Relaxed structures: monolayer arsenene on Tl(10-10)

The learned potential PET-MAD placed the sheet on the contact. DFT then relaxed the sheet and the contact's outer planes.

The sheet on a slab of the contact (As40Tl72), relaxed in r2SCAN+rVV10:
112
Lattice="-3.5594 12.3302 0 -17.7971 0 0 0 0 25.9105" pbc="T T F"
Tl -8.899 0 7.173
Tl -12.161 1.028 7.173
Tl -15.424 2.055 7.173
Tl -0.89 3.083 7.173
Tl -4.153 4.11 7.173
Tl -7.415 5.138 7.173
Tl -10.678 6.165 7.173
Tl -13.941 7.193 7.173
Tl -17.204 8.22 7.173
Tl -2.67 9.248 7.173
Tl -5.932 10.275 7.173
Tl -9.195 11.303 7.173
Tl 0 0 8.25
Tl -3.263 1.028 8.25
Tl -6.526 2.055 8.25
Tl -9.788 3.083 8.25
Tl -13.051 4.11 8.25
Tl -16.314 5.138 8.25
Tl -1.78 6.165 8.25
Tl -5.042 7.193 8.25
Tl -8.305 8.22 8.25
Tl -11.568 9.248 8.25
Tl -14.831 10.275 8.25
Tl -18.094 11.303 8.25
Tl -10.53 0.514 10.25
Tl -13.793 1.541 10.25
Tl -17.055 2.569 10.25
Tl -2.521 3.596 10.25
Tl -5.784 4.624 10.25
Tl -9.047 5.651 10.25
Tl -12.31 6.679 10.25
Tl -15.572 7.706 10.25
Tl -18.835 8.734 10.25
Tl -4.301 9.761 10.25
Tl -7.564 10.789 10.25
Tl -10.827 11.816 10.25
Tl -1.631 0.514 11.344
Tl -4.894 1.541 11.344
Tl -8.157 2.569 11.344
Tl -11.42 3.596 11.344
Tl -14.683 4.624 11.344
Tl -17.945 5.651 11.344
Tl -3.411 6.679 11.344
Tl -6.674 7.706 11.344
Tl -9.937 8.734 11.344
Tl -13.2 9.761 11.344
Tl -16.462 10.789 11.344
Tl -19.725 11.816 11.344
Tl -12.119 1.018 13.399
Tl -15.334 2.054 13.368
Tl -0.888 3.082 13.353
Tl -4.128 4.073 13.378
Tl -7.343 5.109 13.385
Tl -10.64 6.193 13.374
Tl -13.896 7.186 13.368
Tl -17.159 8.174 13.372
Tl -20.455 9.252 13.389
Tl -5.869 10.293 13.385
Tl -9.134 11.28 13.354
Tl -12.474 12.307 13.367
Tl -17.743 0.072 14.404
Tl -6.542 1.984 14.385
Tl -9.76 3.118 14.368
Tl -16.299 5.071 14.417
Tl -19.571 6.168 14.399
Tl -4.997 7.173 14.432
Tl -8.228 8.192 14.391
Tl -11.521 9.286 14.442
Tl -18.072 11.269 14.364
Tl -3.252 1.02 14.479
Tl -12.993 4.127 14.46
Tl -14.831 10.244 14.461
As -11.123 5.486 17.21
As -7.562 5.457 17.208
As -12.89 2.336 17.304
As -16.469 2.363 17.274
As -3.994 5.443 17.279
As -18.224 5.469 17.322
As -14.665 5.499 17.271
As -20.037 8.586 17.275
As -16.472 8.572 17.286
As -5.797 8.607 17.328
As -9.312 2.352 17.415
As -5.75 2.401 17.436
As -2.217 2.402 17.362
As -12.918 8.567 17.367
As -9.362 8.596 17.384
As -11.136 11.648 17.365
As -7.57 11.629 17.372
As -14.682 11.676 17.44
As -4.008 11.629 17.466
As -18.237 11.666 17.495
As -14.68 3.427 18.614
As -11.147 3.463 18.642
As -9.329 6.463 18.618
As -5.801 6.494 18.605
As -2.242 6.523 18.644
As -18.193 3.418 18.698
As -7.559 3.488 18.723
As -16.444 6.518 18.673
As -12.865 6.47 18.674
As -18.249 9.528 18.714
As -14.723 9.572 18.728
As -9.309 0.315 18.817
As -5.785 0.319 18.754
As -16.485 0.401 18.798
As -12.884 0.374 18.835
As -2.26 0.363 18.761
As -3.957 3.457 18.768
As -3.989 9.523 18.756
As -11.161 9.604 18.762
As -7.567 9.58 18.769

The sheet on a slab of the contact (As40Tl96), relaxed in r2SCAN+rVV10:
136
Lattice="-3.5594 12.3302 0 -17.7971 0 0 0 0 29.1768" pbc="T T F"
Tl -10.53 0.514 7.337
Tl -13.793 1.541 7.337
Tl -17.055 2.569 7.337
Tl -2.521 3.596 7.337
Tl -5.784 4.624 7.337
Tl -9.047 5.651 7.337
Tl -12.31 6.679 7.337
Tl -15.572 7.706 7.337
Tl -18.835 8.734 7.337
Tl -4.301 9.761 7.337
Tl -7.564 10.789 7.337
Tl -10.827 11.816 7.337
Tl -1.631 0.514 8.373
Tl -4.894 1.541 8.373
Tl -8.157 2.569 8.373
Tl -11.42 3.596 8.373
Tl -14.683 4.624 8.373
Tl -17.945 5.651 8.373
Tl -3.411 6.679 8.373
Tl -6.674 7.706 8.373
Tl -9.937 8.734 8.373
Tl -13.2 9.761 8.373
Tl -16.462 10.789 8.373
Tl -19.725 11.816 8.373
Tl -8.899 0 10.417
Tl -12.161 1.028 10.417
Tl -15.424 2.055 10.417
Tl -0.89 3.083 10.417
Tl -4.153 4.11 10.417
Tl -7.415 5.138 10.417
Tl -10.678 6.165 10.417
Tl -13.941 7.193 10.417
Tl -17.204 8.22 10.417
Tl -2.67 9.248 10.417
Tl -5.932 10.275 10.417
Tl -9.195 11.303 10.417
Tl 0 0 11.47
Tl -3.263 1.028 11.47
Tl -6.526 2.055 11.47
Tl -9.788 3.083 11.47
Tl -13.051 4.11 11.47
Tl -16.314 5.138 11.47
Tl -1.78 6.165 11.47
Tl -5.042 7.193 11.47
Tl -8.305 8.22 11.47
Tl -11.568 9.248 11.47
Tl -14.831 10.275 11.47
Tl -18.094 11.303 11.47
Tl -10.53 0.514 13.529
Tl -13.793 1.541 13.529
Tl -17.055 2.569 13.529
Tl -2.521 3.596 13.529
Tl -5.784 4.624 13.529
Tl -9.047 5.651 13.529
Tl -12.31 6.679 13.529
Tl -15.572 7.706 13.529
Tl -18.835 8.734 13.529
Tl -4.301 9.761 13.529
Tl -7.564 10.789 13.529
Tl -10.827 11.816 13.529
Tl -1.631 0.514 14.542
Tl -4.894 1.541 14.542
Tl -8.157 2.569 14.542
Tl -11.42 3.596 14.542
Tl -14.683 4.624 14.542
Tl -17.945 5.651 14.542
Tl -3.411 6.679 14.542
Tl -6.674 7.706 14.542
Tl -9.937 8.734 14.542
Tl -13.2 9.761 14.542
Tl -16.462 10.789 14.542
Tl -19.725 11.816 14.542
Tl -18.661 3.069 16.644
Tl -9.184 11.284 16.627
Tl -12.093 1.02 16.713
Tl -15.372 2.062 16.651
Tl -4.11 4.064 16.698
Tl -7.372 5.136 16.692
Tl -10.633 6.184 16.662
Tl -13.903 7.154 16.651
Tl -17.194 8.175 16.669
Tl -20.428 9.257 16.686
Tl -5.867 10.286 16.655
Tl -12.439 12.302 16.663
Tl -3.256 0.971 17.617
Tl -6.51 2.022 17.571
Tl -9.732 3.097 17.612
Tl -12.988 4.095 17.601
Tl -16.283 5.112 17.628
Tl -19.563 6.145 17.633
Tl -5 7.185 17.557
Tl -8.257 8.257 17.588
Tl -11.564 9.242 17.645
Tl -14.83 10.216 17.564
Tl -18.056 11.309 17.561
Tl -17.755 0.033 17.655
As -16.102 1.382 20.444
As -12.544 1.362 20.422
As -7.211 4.492 20.437
As -8.975 1.361 20.462
As -5.404 1.381 20.521
As -1.85 1.391 20.504
As -17.899 4.486 20.526
As -14.342 4.499 20.524
As -10.78 4.499 20.468
As -3.652 4.481 20.473
As -16.117 7.569 20.538
As -12.558 7.561 20.547
As -7.204 10.616 20.505
As -3.642 10.603 20.544
As -19.674 7.579 20.604
As -8.999 7.566 20.618
As -5.433 7.578 20.647
As -17.874 10.619 20.63
As -14.314 10.639 20.633
As -10.762 10.635 20.563
As -14.306 2.396 21.815
As -10.776 2.413 21.795
As -7.219 2.441 21.827
As -17.847 2.409 21.864
As -3.627 2.437 21.872
As -8.979 5.447 21.881
As -5.44 5.447 21.883
As -16.128 5.511 21.914
As -12.544 5.489 21.902
As -1.9 5.482 21.906
As -14.334 8.553 21.948
As -19.689 11.705 21.9
As -16.101 11.726 21.94
As -12.51 11.699 21.941
As -8.952 11.661 21.901
As -5.431 11.664 21.876
As -17.865 8.552 21.981
As -10.802 8.592 21.956
As -7.23 8.621 21.98
As -3.64 8.595 22.003
